Relaxed point defects in Al3W4N8 (P63/mmc)

Each is one defect in a periodic cell, named by the atoms that it adds and removes. Nearby atoms may have rearranged, and its site needn't be the most stable one. Unless it was free, the lattice is the bulk crystal's, which may come from another functional.

O in place of one N atom (Al18N47OW24), relaxed in r2SCAN:
90
Lattice="-8.535 -4.9277 0 8.535 -4.9277 0 0 0 10.2513" pbc="T T T"
Al -5.709 -4.919 0.03
Al 0.003 -4.912 0.002
Al 5.715 -4.919 0.03
Al -4.254 -2.476 0.023
Al 4.259 -2.476 0.023
Al -1.412 -2.445 0.029
Al 1.417 -2.445 0.029
O 0.003 -7.925 0.832
N -2.821 -8.22 1.167
N 2.826 -8.22 1.167
N -7.052 -5.77 1.212
N -4.31 -5.794 1.23
N -1.374 -5.766 1.214
N 1.38 -5.766 1.214
N 4.315 -5.794 1.23
N 7.057 -5.77 1.212
N 0.003 -3.269 1.179
N -2.842 -3.234 1.226
N 2.847 -3.234 1.226
W 0.003 -6.626 2.515
W -2.823 -6.555 2.562
W 2.829 -6.555 2.562
W -4.227 -4.146 2.574
W -1.458 -4.136 2.565
W 1.463 -4.136 2.565
W 4.232 -4.146 2.574
W -2.854 -1.661 2.577
W 2.859 -1.66 2.577
W 0.003 -1.526 2.596
W -7.144 -4.178 2.653
W 7.149 -4.178 2.653
N -4.296 -5.8 3.909
N -1.354 -5.809 3.891
N 1.359 -5.809 3.891
N 4.301 -5.8 3.909
N -2.843 -3.244 3.914
N 2.849 -3.244 3.915
N 0.003 -8.167 3.959
N -5.669 -3.296 4
N 0.003 -3.294 3.958
N 5.675 -3.296 4
N -1.506 -0.878 3.973
N 1.511 -0.877 3.973
Al -1.415 -7.399 5.119
Al 1.421 -7.399 5.119
Al -5.668 -4.937 5.13
Al 0.003 -4.935 5.098
Al 5.674 -4.937 5.13
Al -4.269 -2.472 5.126
Al -1.42 -2.47 5.12
Al 1.426 -2.47 5.12
Al 4.275 -2.472 5.126
N -5.677 -6.575 6.301
N -2.849 -6.627 6.349
N 0.003 -6.551 6.287
N 2.855 -6.627 6.349
N -1.366 -4.063 6.336
N 1.372 -4.063 6.336
N -2.853 -1.647 6.301
N -7.055 -4.076 6.359
N -4.313 -4.076 6.356
N 4.318 -4.076 6.356
N 7.061 -4.076 6.359
N 0.003 -1.694 6.355
W -2.844 -8.211 7.689
W 0.003 -8.239 7.685
W -7.13 -5.728 7.689
W -4.234 -5.73 7.698
W -1.462 -5.703 7.666
W 1.468 -5.703 7.666
W 4.24 -5.73 7.698
W 7.136 -5.728 7.689
W -5.685 -3.283 7.689
W -2.837 -3.316 7.697
W 0.003 -3.273 7.688
W 2.842 -3.317 7.697
N -1.472 -9 9.01
N 1.478 -9 9.01
N -2.85 -6.624 9.028
N 2.856 -6.624 9.028
N 0.003 -6.503 8.998
N -4.322 -4.072 9.04
N -1.364 -4.063 9.033
N 1.37 -4.063 9.033
N 4.327 -4.072 9.04
N 0.003 -1.69 9.027
N -5.687 -6.569 9.098
N -2.842 -1.642 9.098
Al -1.458 -7.336 10.204
Al 1.463 -7.337 10.204
